Relaxed structures from a DFT study of a free-standing (-111) film of 8 cation layers cut from monoclinic (P21/c) HfO2; with 4 × (O replaced by 2 F) on each face per 44 Å² cell

They can include metastable forms, forms that only their symmetry keeps from distorting, and reference structures, such as a clean host or a free molecule. Many lattices were held, and may come from another functional. Learned potentials proposed many of the starting structures, and made any amorphous part.

A film (16 F, 32 Hf and 56 O atoms), relaxed in r2SCAN+rVV10:
104
Lattice="6.6928 0 0 3.2212 6.5086 0 0 0 41.1" pbc="T T F"
F 3.754 4.435 6.988
F 4.936 0.735 7.631
F 0.801 1.589 8.117
F 5.434 6.006 8.196
F 8.418 4.463 8.516
O 5.689 3.506 8.743
Hf 3.853 4.436 8.849
Hf 5.503 1.578 9.236
O 3.477 2.395 9.258
Hf 2.109 0.975 9.571
F 3.228 6.378 9.58
Hf 7.007 4.373 9.949
F 7.366 6.476 9.99
O 7.386 2.339 10.332
O 5.206 5.315 10.495
F 2.403 4.409 10.845
O 5.184 1.906 11.415
O 2.369 1.102 11.785
O 6.936 4.23 12.072
Hf 7.084 1.979 12.367
O 3.412 6.463 12.487
Hf 5.367 5.609 12.586
O 4.077 4.05 12.939
Hf 8.837 4.935 12.894
Hf 3.9 2.015 12.985
O 7.326 6.361 13.365
O 1.91 2.91 13.572
O 5.797 2.112 13.943
O 5.139 6.054 14.607
O 9.054 5.213 14.974
O 3.632 1.802 15.193
Hf 7.064 6.138 15.5
O 6.883 4.097 15.588
Hf 2.131 3.191 15.757
Hf 5.586 2.545 15.926
O 0.836 1.659 16.097
Hf 3.862 6.138 16.195
O 4.094 3.959 16.493
O 5.36 0.53 16.706
O 5.791 6.222 17.09
O 1.922 3.656 17.74
O 5.829 2.834 18.114
O 3.621 5.922 18.338
Hf 3.86 3.739 18.635
O 3.655 1.708 18.733
Hf 5.596 0.827 18.893
Hf 2.367 0.157 19.075
O 7.531 5.782 19.228
Hf 7.328 3.751 19.326
O 0.872 1.57 19.631
O 5.357 4.657 19.848
O 2.575 3.831 20.223
O 5.391 1.274 20.878
O 2.608 0.448 21.253
O 7.093 3.535 21.47
Hf 7.33 1.354 21.775
O 3.656 5.832 21.872
Hf 5.598 4.948 22.025
Hf 2.369 4.278 22.207
O 4.311 3.397 22.368
Hf 4.105 1.366 22.466
O 7.565 5.692 22.762
O 2.136 2.272 22.986
O 6.044 1.448 23.361
O 5.395 5.393 24.011
O 2.605 4.575 24.395
O 3.871 1.147 24.607
Hf 7.325 5.476 24.906
O 7.129 3.446 25.004
Hf 2.38 2.56 25.174
Hf 5.834 1.915 25.344
O 1.082 1.009 25.513
Hf 4.122 5.476 25.601
O 4.334 3.304 25.908
O 8.826 6.401 26.127
O 6.048 5.56 26.494
O 2.169 2.994 27.158
O 6.055 2.196 27.529
O 3.861 5.254 27.736
Hf 4.065 3.091 28.115
Hf 5.821 0.171 28.207
O 3.888 1.056 28.161
Hf 5.819 6.006 28.515
O 7.775 5.151 28.614
Hf 7.575 3.127 28.734
O 1.03 0.876 29.029
O 5.596 4.003 29.315
O 2.782 3.2 29.686
F 5.563 0.697 30.256
O 5.981 6.299 30.605
O 7.273 2.767 30.769
F 3.82 5.138 31.11
Hf 0.959 0.732 31.152
Hf 5.856 4.13 31.529
F 7.959 5.237 31.521
O 4.488 2.711 31.843
Hf 2.463 3.528 31.864
Hf 4.112 0.67 32.251
O 2.276 1.6 32.357
F 6.241 0.643 32.585
F 5.75 5.608 32.904
F 7.164 3.517 32.984
F 3.03 4.37 33.469
F 4.211 0.67 34.112
